Relaxed point defects in HfMgAl2N4 (R-3m)

Each is one defect in a periodic cell, named by the atoms that it adds and removes. Nearby atoms may have rearranged, and its site needn't be the most stable one. Unless it was free, the lattice is the bulk crystal's, which may come from another functional.

One N vacancy (Al24Hf12Mg12N47), relaxed in r2SCAN:
95
Lattice="9.4324 5.4458 0 0 -10.8916 0 3.1441 -14.5221 -10.337" pbc="T T T"
Hf 3.148 -19.966 -10.333
Hf 6.288 -20.033 -10.271
Hf 9.427 -19.965 -10.331
Hf 4.66 -17.213 -10.271
Hf 7.914 -17.213 -10.273
Hf 6.287 -14.529 -10.331
N 3.139 -21.787 -9.173
N 4.729 -19.053 -9.184
N 7.846 -19.053 -9.181
N 3.16 -16.344 -9.156
N 6.287 -16.35 -9.179
N 9.415 -16.345 -9.16
N 4.714 -13.608 -9.169
N 7.862 -13.608 -9.174
N 10.998 -13.617 -9.174
N 6.289 -10.874 -9.16
N 9.437 -10.894 -9.173
N 11.01 -8.17 -9.169
Al 4.718 -19.059 -7.391
Al 3.142 -16.335 -7.363
Al 6.281 -16.333 -7.386
Al 9.431 -16.334 -7.369
Al 4.716 -13.613 -7.383
Al 7.862 -13.611 -7.389
Al 11.005 -13.615 -7.389
Al 3.144 -10.898 -7.387
Al 6.291 -10.892 -7.369
Al 9.439 -10.885 -7.386
Al 7.856 -8.163 -7.39
Al 11.003 -8.166 -7.383
N 4.715 -17.246 -6.564
N 3.143 -14.521 -6.555
N 6.289 -14.52 -6.567
N 9.433 -14.521 -6.565
N 4.72 -11.798 -6.563
N 7.863 -11.795 -6.564
N 11.007 -11.798 -6.563
N 3.147 -9.076 -6.571
N 6.288 -9.073 -6.567
N 9.428 -9.069 -6.569
N 11.001 -6.351 -6.563
N 7.855 -6.35 -6.565
Mg 6.291 -12.707 -5.158
Mg 9.439 -12.7 -5.164
Mg 1.576 -9.991 -5.161
Mg 4.712 -9.99 -5.162
Mg 7.871 -9.978 -5.162
Mg 3.145 -7.268 -5.16
Mg 6.281 -7.254 -5.163
Mg 9.428 -7.261 -5.159
Mg 7.849 -4.534 -5.161
Mg 1.598 -15.412 -5.122
Mg 4.69 -15.412 -5.122
Mg 3.143 -12.738 -5.125
N 3.143 -10.896 -3.755
N 6.289 -10.892 -3.76
N 9.435 -10.89 -3.755
N 1.572 -8.171 -3.76
N 4.715 -8.171 -3.76
N 7.859 -8.168 -3.76
N 6.284 -5.444 -3.754
N 9.43 -5.446 -3.759
N 7.86 -2.723 -3.76
N 1.568 -13.614 -3.743
N 4.718 -13.614 -3.743
N 3.144 -5.448 -3.743
Al 6.288 -9.077 -2.953
Al 9.431 -3.631 -2.952
Al 1.568 -11.808 -2.935
Al 4.717 -11.808 -2.936
Al 3.143 -9.082 -2.938
Al 9.437 -9.071 -2.933
Al 1.58 -6.353 -2.935
Al 4.707 -6.352 -2.935
Al 7.856 -6.352 -2.94
Al 6.282 -3.625 -2.932
Al 7.864 -0.906 -2.942
Al 3.143 -3.63 -2.743
N 3.143 -9.084 -1.154
N 6.288 -9.076 -1.169
N 7.854 -6.35 -1.156
N 1.593 -6.335 -1.15
N 4.694 -6.332 -1.15
N 9.432 -3.632 -1.168
N 4.707 -0.937 -1.151
N 7.866 -0.906 -1.158
N 6.259 -3.623 -1.148
N 1.578 -0.936 -1.15
N 9.458 1.823 -1.148
Hf 1.566 -8.184 -0.005
Hf 9.422 -5.434 -0.002
Hf 7.874 -2.721 -0.004
Hf 6.297 0.012 -0.007
Hf 4.722 2.708 -0.005
Hf 7.846 2.726 -0.004
